Relaxed surfaces of AlTi2B6 (P6/mmm)

Miller indices refer to the conventional cell with roughly a = 3.0 Å, c = 9.7 Å. A slab's termination, or an adsorbate's site, needn't be the most stable one. Unless it was free, the lattice is the bulk crystal's, which may come from another functional.

A (0001) slab (2 Al, 12 B and 4 Ti atoms), relaxed in RPBE:
18
Lattice="3.0295 0 0 0 5.2472 0 0 0 24.5996" pbc="T T F"
Al 0 0 7.539
B 0 1.745 9.032
B 0 3.503 9.032
B 1.515 0.877 9.099
B 1.515 4.37 9.099
Ti 1.515 2.624 10.624
Ti 0 0 10.691
B 1.515 0.875 12.305
B 0 1.749 12.295
B 0 3.498 12.295
B 1.515 4.373 12.305
Ti 1.515 2.624 13.908
Ti 0 0 13.975
B 0 1.746 15.5
B 0 3.501 15.5
B 1.515 0.879 15.567
B 1.515 4.368 15.567
Al 1.515 2.624 17.061

A (0001) slab with Cl added as an adsorbate (4 Al, 24 B, 1 Cl and 8 Ti atoms), relaxed in RPBE with the first 22 atoms held:
37
Lattice="3.0295 5.2472 0 -3.0295 5.2472 0 0 0 24.5996" pbc="T T F"
Al 0 0 6.289
Al 0 5.247 6.289
B 0 1.745 7.782
B 0 3.503 7.782
B -1.515 4.37 7.849
B 1.515 4.37 7.849
B -1.515 6.125 7.849
B 1.515 6.125 7.849
B 0 6.992 7.782
B 0 8.75 7.782
Ti 0 0 9.441
Ti -1.515 2.624 9.374
Ti 1.515 2.624 9.374
Ti 0 5.247 9.441
B 0 1.749 11.045
B 0 3.498 11.045
B 0 6.996 11.045
B 0 8.745 11.045
B -1.515 4.373 11.055
B 1.515 4.373 11.055
B -1.515 6.122 11.055
B 1.515 6.122 11.055
Ti 1.515 2.624 12.628
Ti 0 0 12.712
Ti -1.515 2.624 12.683
Ti 0 5.247 12.712
B 0.005 1.737 14.285
B 0.005 3.511 14.285
B -1.515 4.379 14.318
B 1.515 4.377 14.318
B -1.515 6.118 14.319
B 1.515 6.116 14.317
B -0.005 6.984 14.285
B -0.005 8.758 14.285
Al 1.515 2.625 15.716
Al -1.515 2.624 15.778
Cl 1.515 2.628 17.845

A (0001) slab with Cl added as an adsorbate (4 Al, 24 B, 1 Cl and 8 Ti atoms), relaxed in RPBE with the first 22 atoms held:
37
Lattice="3.0295 5.2472 0 -3.0295 5.2472 0 0 0 24.5996" pbc="T T F"
Al 0 0 6.289
Al 0 5.247 6.289
B 0 1.745 7.782
B 0 3.503 7.782
B -1.515 4.37 7.849
B 1.515 4.37 7.849
B -1.515 6.125 7.849
B 1.515 6.125 7.849
B 0 6.992 7.782
B 0 8.75 7.782
Ti 0 0 9.441
Ti -1.515 2.624 9.374
Ti 1.515 2.624 9.374
Ti 0 5.247 9.441
B 0 1.749 11.045
B 0 3.498 11.045
B 0 6.996 11.045
B 0 8.745 11.045
B -1.515 4.373 11.055
B 1.515 4.373 11.055
B -1.515 6.122 11.055
B 1.515 6.122 11.055
Ti 0 -0.001 12.715
Ti 0 5.248 12.715
Ti -1.51 7.87 12.655
Ti 1.51 7.87 12.655
B 0 6.977 14.249
B 0 1.741 14.279
B 0 3.506 14.282
B -1.511 4.378 14.328
B 1.511 4.378 14.328
B -1.519 6.115 14.323
B 1.519 6.115 14.323
B 0 8.764 14.253
Al -1.513 7.87 15.714
Al 1.513 7.87 15.714
Cl 0 2.657 17.585

A (0001) slab with OH added as an adsorbate (4 Al, 24 B, 1 H, 1 O and 8 Ti atoms), relaxed in RPBE with the first 22 atoms held:
38
Lattice="3.0295 5.2472 0 -3.0295 5.2472 0 0 0 24.5996" pbc="T T F"
Al 0 0 6.289
Al 0 5.247 6.289
B 0 1.745 7.782
B 0 3.503 7.782
B -1.515 4.37 7.849
B 1.515 4.37 7.849
B -1.515 6.125 7.849
B 1.515 6.125 7.849
B 0 6.992 7.782
B 0 8.75 7.782
Ti 0 0 9.441
Ti -1.515 2.624 9.374
Ti 1.515 2.624 9.374
Ti 0 5.247 9.441
B 0 1.749 11.045
B 0 3.498 11.045
B 0 6.996 11.045
B 0 8.745 11.045
B -1.515 4.373 11.055
B 1.515 4.373 11.055
B -1.515 6.122 11.055
B 1.515 6.122 11.055
Ti 1.515 2.624 12.628
Ti 0 0 12.711
Ti -1.515 2.623 12.685
Ti 0 5.247 12.711
B 0.007 1.738 14.281
B 0.006 3.51 14.281
B -1.515 4.38 14.315
B 1.515 4.376 14.317
B -1.515 6.12 14.317
B 1.515 6.116 14.314
B -0.007 6.986 14.282
B -0.007 8.757 14.284
Al 1.513 2.63 15.721
Al -1.515 2.625 15.782
O 1.522 2.732 17.449
H -1.538 7.182 17.996

A (0001) slab with OH added as an adsorbate (4 Al, 24 B, 1 H, 1 O and 8 Ti atoms), relaxed in RPBE with the first 22 atoms held:
38
Lattice="3.0295 5.2472 0 -3.0295 5.2472 0 0 0 24.5996" pbc="T T F"
Al 0 0 6.289
Al 0 5.247 6.289
B 0 1.745 7.782
B 0 3.503 7.782
B -1.515 4.37 7.849
B 1.515 4.37 7.849
B -1.515 6.125 7.849
B 1.515 6.125 7.849
B 0 6.992 7.782
B 0 8.75 7.782
Ti 0 0 9.441
Ti -1.515 2.624 9.374
Ti 1.515 2.624 9.374
Ti 0 5.247 9.441
B 0 1.749 11.045
B 0 3.498 11.045
B 0 6.996 11.045
B 0 8.745 11.045
B -1.515 4.373 11.055
B 1.515 4.373 11.055
B -1.515 6.122 11.055
B 1.515 6.122 11.055
Ti 1.511 7.871 12.646
Ti -0.001 5.249 12.72
Ti 3.028 5.245 12.718
Ti -1.508 7.871 12.665
B -0.004 1.742 14.253
B -0.004 3.506 14.263
B -1.517 4.378 14.327
B 1.509 4.375 14.335
B -1.522 6.12 14.334
B 1.513 6.117 14.327
B -0.001 6.982 14.268
B -0.001 8.761 14.274
Al -1.5 2.624 15.726
Al 1.44 2.623 15.789
O -0.137 2.679 17.048
H -0.169 2.154 17.867
